Relaxed structures: Pm-3m BaZrO3(110) on C2/m BaBiO3(010)

2 cells of BaZrO3(110) on 1 of BaBiO3(010), with [1-10] along [001]; the film is strained by +4.5% and +3.1% in the plane and −2.3% along its normal. The learned potential PET-MAD placed the film on the substrate, for up to three pairs of terminations. DFT then relaxed up to 6 Å on each side of the interface, with the rest of the substrate held and the rest of the film rigid, and the same atoms of each slab alone.

The interface (30 Ba, 16 Bi, 90 O and 14 Zr atoms), relaxed in r2SCAN+rVV10:
150
Lattice="6.1956 0 0 0.0505 8.6554 0 0 0 57.6" pbc="T T F"
O 0.8 4.289 6.91
O 4.743 8.6 6.859
Bi 2.671 4.323 7.711
Ba 5.872 2.233 7.932
Ba 6.044 6.508 7.895
O 3.058 2.104 8.046
O 2.702 6.595 7.981
Bi 3.095 8.654 8.027
O 1.113 0.15 8.88
O 4.877 4.588 9.422
O 1.801 4.191 9.671
O 4.157 8.526 9.79
O 5.859 2.278 10.927
Bi 0.043 4.358 10.949
Bi 6.13 0.001 10.967
Ba 3.089 2.202 10.988
O 0.414 6.435 11.03
Ba 3.133 6.36 10.967
O 1.504 3.981 12.447
O 4.742 4.675 12.447
O 1.619 0.347 12.54
O 4.627 8.308 12.54
Bi 3.098 0 14.027
O 3.562 2.077 14.027
Ba 0.053 2.172 14.027
Bi 3.123 4.328 14.027
Ba 6.193 6.483 14.027
O 2.684 6.579 14.027
O 1.619 0.347 15.514
O 4.627 8.308 15.514
O 1.504 3.981 15.607
O 4.742 4.675 15.607
Bi 0 0 17.094
Ba 3.07 2.155 17.094
O 5.757 2.251 17.094
Bi 0.025 4.328 17.094
O 0.49 6.404 17.094
Ba 3.176 6.5 17.094
O 1.504 3.981 18.581
O 4.742 4.675 18.581
O 1.619 0.347 18.673
O 4.627 8.308 18.673
Bi 3.098 0 20.16
O 3.562 2.077 20.16
Ba 0.053 2.172 20.16
Bi 3.123 4.328 20.16
Ba 6.193 6.483 20.16
O 2.684 6.579 20.16
O 1.619 0.347 21.647
O 4.627 8.308 21.647
O 1.504 3.981 21.74
O 4.742 4.675 21.74
Bi 0 0 23.227
Ba 3.07 2.155 23.227
O 5.757 2.251 23.227
Bi 0.025 4.328 23.227
O 0.49 6.404 23.227
Ba 3.176 6.5 23.227
O 1.504 3.981 24.714
O 4.742 4.675 24.714
O 1.619 0.347 24.806
O 4.627 8.308 24.806
Bi 3.098 0.001 26.283
O 3.579 2.078 26.271
Ba 0.056 2.17 26.286
Bi 3.124 4.328 26.291
Ba 6.19 6.49 26.288
O 2.669 6.579 26.273
O 1.638 0.351 27.749
O 4.603 8.309 27.755
O 1.504 4.019 27.899
O 4.75 4.639 27.892
Bi 0.001 0.001 29.364
Ba 3.083 2.146 29.357
O 5.849 2.263 29.448
Bi 0.026 4.329 29.382
O 0.398 6.395 29.448
Ba 3.163 6.506 29.357
O 1.641 0.214 30.888
O 1.595 4.122 30.867
O 4.643 4.541 30.859
O 4.625 8.452 30.904
Ba 6.198 2.149 32.338
Zr 3.123 4.322 32.337
Ba 0.039 6.494 32.339
Zr 3.147 8.649 32.331
O 3.296 2.184 32.356
O 2.955 6.483 32.356
O 1.535 0.077 33.778
O 1.577 4.253 33.764
O 4.679 4.411 33.757
O 4.704 8.589 33.786
Ba 3.118 2.153 35.219
O 6.156 2.172 35.223
Zr 0.026 4.326 35.223
O 0.094 6.489 35.221
Ba 3.126 6.496 35.219
Zr 0.05 8.654 35.221
O 1.55 0.002 36.665
O 4.648 0.002 36.665
O 1.575 4.329 36.665
O 4.673 4.329 36.665
Zr 3.099 0.002 38.113
Ba 0.014 2.166 38.113
O 3.111 2.166 38.113
Zr 3.124 4.329 38.113
Ba 0.039 6.493 38.113
O 3.137 6.493 38.113
O 1.55 0.002 39.562
O 4.648 0.002 39.562
O 1.575 4.329 39.562
O 4.673 4.329 39.562
Zr 0.001 0.002 41.011
O 0.014 2.166 41.011
Ba 3.111 2.166 41.011
Zr 0.026 4.329 41.011
O 0.039 6.493 41.011
Ba 3.137 6.493 41.011
O 1.55 0.002 42.459
O 4.648 0.002 42.459
O 1.575 4.329 42.459
O 4.673 4.329 42.459
Zr 3.099 0.002 43.908
Ba 0.014 2.166 43.908
O 3.111 2.166 43.908
Zr 3.124 4.329 43.908
Ba 0.039 6.493 43.908
O 3.137 6.493 43.908
O 1.55 0.002 45.357
O 4.648 0.002 45.357
O 1.575 4.329 45.357
O 4.673 4.329 45.357
Zr 0.038 0.005 46.826
Ba 3.145 2.17 46.765
O 6.19 2.165 46.819
Zr 0.064 4.332 46.826
Ba 3.171 6.497 46.765
O 6.215 6.492 46.819
O 4.417 0 48.018
O 4.442 4.328 48.018
O 1.306 4.325 48.472
O 1.332 8.653 48.472
Zr 3.324 0.008 49.641
Zr 3.35 4.335 49.641
O 2.995 2.164 49.666
O 3.02 6.492 49.666
Ba 6.202 2.167 49.77
Ba 6.227 6.495 49.77
O 4.912 4.323 50.738
O 4.937 8.651 50.738

The strained slab of Pm-3m BaZrO3(110) alone (14 Ba, 42 O and 14 Zr atoms), relaxed in r2SCAN+rVV10:
70
Lattice="6.1956 0 0 0.0505 8.6554 0 0 0 33.6" pbc="T T F"
O 4.892 4.327 7.077
O 4.918 8.653 7.077
Ba 6.194 2.166 8.041
Ba 6.224 6.494 8.043
Zr 3.317 0.008 8.184
O 3.003 2.167 8.173
Zr 3.343 4.337 8.184
O 3.022 6.495 8.172
O 1.271 0.002 9.336
O 1.296 4.327 9.335
O 4.422 0.002 9.798
O 4.447 4.333 9.798
Zr 0.042 0.006 10.992
Ba 3.159 2.172 11.049
O 6.192 2.166 10.993
Zr 0.067 4.333 10.992
O 6.22 6.494 10.993
Ba 3.184 6.5 11.05
O 1.552 0.004 12.455
O 4.65 0.004 12.455
O 1.577 4.332 12.455
O 4.675 4.332 12.455
Zr 3.101 0.004 13.903
Ba 0.016 2.168 13.903
O 3.114 2.168 13.903
Zr 3.126 4.332 13.903
Ba 0.041 6.495 13.903
O 3.139 6.495 13.903
O 1.552 0.004 15.352
O 4.65 0.004 15.352
O 1.577 4.332 15.352
O 4.675 4.332 15.352
Zr 0.003 0.004 16.801
O 0.016 2.168 16.801
Ba 3.114 2.168 16.801
Zr 0.028 4.332 16.801
O 0.041 6.495 16.801
Ba 3.139 6.495 16.801
O 1.552 0.004 18.249
O 4.65 0.004 18.249
O 1.577 4.332 18.249
O 4.675 4.332 18.249
Zr 3.101 0.004 19.698
Ba 0.016 2.168 19.698
O 3.114 2.168 19.698
Zr 3.126 4.332 19.698
Ba 0.041 6.495 19.698
O 3.139 6.495 19.698
O 1.552 0.004 21.147
O 4.65 0.004 21.147
O 1.577 4.332 21.147
O 4.675 4.332 21.147
Zr 0.041 0.007 22.616
Ba 3.147 2.172 22.555
O 6.192 2.167 22.609
Zr 0.066 4.335 22.616
Ba 3.173 6.5 22.555
O 6.218 6.495 22.609
O 4.419 0.002 23.808
O 4.445 4.33 23.808
O 1.283 0 24.262
O 1.308 4.328 24.262
Zr 3.326 0.01 25.431
Zr 3.352 4.338 25.431
O 2.997 2.166 25.456
O 3.022 6.494 25.456
Ba 6.204 2.169 25.56
Ba 6.229 6.497 25.56
O 4.914 4.325 26.528
O 4.939 8.653 26.528

The interface (30 Ba, 16 Bi, 90 O and 14 Zr atoms), relaxed in r2SCAN+rVV10:
150
Lattice="6.1956 0 0 0.0505 8.6554 0 0 0 57.6" pbc="T T F"
O 1.434 4.199 6.522
O 4.792 4.461 6.524
Bi 3.113 4.327 7.607
Bi 3.143 8.652 7.641
Ba 6.16 2.465 7.703
Ba 0.071 6.196 7.708
O 3.448 2.245 7.991
O 2.784 6.408 7.993
O 1.556 0.267 9.004
O 4.678 8.381 9.007
O 1.561 4.05 9.32
O 4.693 4.601 9.32
Bi 6.192 0.001 10.688
Ba 3.075 2.186 10.701
O 5.821 2.261 10.736
O 0.426 6.398 10.735
Ba 3.166 6.464 10.7
Bi 0.025 4.329 10.769
O 1.504 3.981 12.218
O 4.742 4.675 12.218
O 1.619 0.347 12.31
O 4.627 8.308 12.31
Bi 3.098 0 13.798
O 3.562 2.077 13.797
Ba 0.053 2.172 13.798
Bi 3.123 4.328 13.798
Ba 6.193 6.483 13.798
O 2.684 6.579 13.798
O 1.619 0.347 15.284
O 4.627 8.308 15.284
O 1.504 3.981 15.377
O 4.742 4.675 15.377
Bi 0 0 16.864
Ba 3.07 2.155 16.864
O 5.757 2.251 16.864
Bi 0.025 4.328 16.864
O 0.49 6.404 16.864
Ba 3.176 6.5 16.864
O 1.619 0.347 18.444
O 1.504 3.981 18.351
O 4.742 4.675 18.351
O 4.627 8.308 18.444
Bi 3.098 0 19.93
O 3.562 2.077 19.93
Ba 0.053 2.172 19.93
Bi 3.123 4.328 19.93
Ba 6.193 6.483 19.93
O 2.684 6.579 19.93
O 1.619 0.347 21.418
O 4.627 8.308 21.418
O 1.504 3.981 21.51
O 4.742 4.675 21.51
Bi 0 0 22.997
Ba 3.07 2.155 22.997
O 5.757 2.251 22.997
Bi 0.025 4.328 22.997
O 0.49 6.404 22.997
Ba 3.176 6.5 22.997
O 1.504 3.981 24.484
O 4.742 4.675 24.484
O 1.619 0.347 24.577
O 4.627 8.308 24.577
Bi 3.12 0.028 26.05
Ba 0.032 2.148 26.044
O 3.48 2.102 25.973
Bi 3.132 4.328 26.08
Ba 6.231 6.5 26.077
O 2.76 6.616 26.058
O 4.874 8.445 27.307
O 1.646 0.324 27.649
O 4.76 4.689 27.689
O 1.55 4.153 27.775
O 5.736 2.165 28.653
Ba 3.106 6.562 29.009
O 0.438 6.69 28.953
Bi 6.125 0.098 29.083
Bi 6.2 4.324 29.136
Ba 3.077 2.047 29.24
O 4.469 8.402 30.073
O 1.004 0.823 30.703
O 3.164 5.287 31.203
O 3.507 1.726 31.635
Zr 1.86 1.307 32.589
Ba 4.85 7.95 32.594
Zr 1.957 5.58 32.739
O 1.449 3.432 32.777
Ba 4.906 3.486 32.767
O 1.997 7.686 32.782
O 0.015 1.183 33.919
O 0.056 5.719 33.875
O 3.288 5.433 34.169
O 3.153 1.278 34.254
Zr 4.874 1.284 35.52
O 4.958 3.435 35.538
Zr 4.951 5.646 35.538
Ba 1.852 7.829 35.522
Ba 1.808 3.389 35.56
O 4.857 7.755 35.568
O 0.238 1.279 36.971
O 3.336 1.279 36.971
O 0.264 5.607 36.971
O 3.361 5.607 36.971
Zr 1.787 1.279 38.42
O 1.8 3.443 38.42
Ba 4.898 3.443 38.42
Zr 1.813 5.607 38.42
O 1.825 7.771 38.42
Ba 4.923 7.771 38.42
O 0.238 1.279 39.868
O 3.336 1.279 39.868
O 0.264 5.607 39.868
O 3.361 5.607 39.868
Zr 4.885 1.279 41.317
Ba 1.8 3.443 41.317
O 4.898 3.443 41.317
Zr 4.91 5.607 41.317
Ba 1.825 7.771 41.317
O 4.923 7.771 41.317
O 0.238 1.279 42.766
O 3.336 1.279 42.766
O 0.264 5.607 42.766
O 3.361 5.607 42.766
Zr 1.787 1.279 44.214
O 1.8 3.443 44.214
Ba 4.898 3.443 44.214
Zr 1.813 5.607 44.214
O 1.825 7.771 44.214
Ba 4.923 7.771 44.214
O 0.238 1.279 45.663
O 3.336 1.279 45.663
O 0.264 5.607 45.663
O 3.361 5.607 45.663
Zr 4.923 1.283 47.132
Ba 1.834 3.447 47.072
O 4.879 3.442 47.126
Zr 4.948 5.61 47.132
Ba 1.859 7.775 47.072
O 4.904 7.77 47.126
O 3.106 1.278 48.324
O 3.131 5.605 48.324
O 6.165 1.275 48.778
O 6.191 5.603 48.778
Zr 2.013 1.286 49.947
Zr 2.038 5.613 49.947
O 1.683 3.442 49.972
O 1.708 7.77 49.972
Ba 4.89 3.445 50.077
Ba 4.916 7.772 50.077
O 3.575 1.273 51.045
O 3.6 5.601 51.045
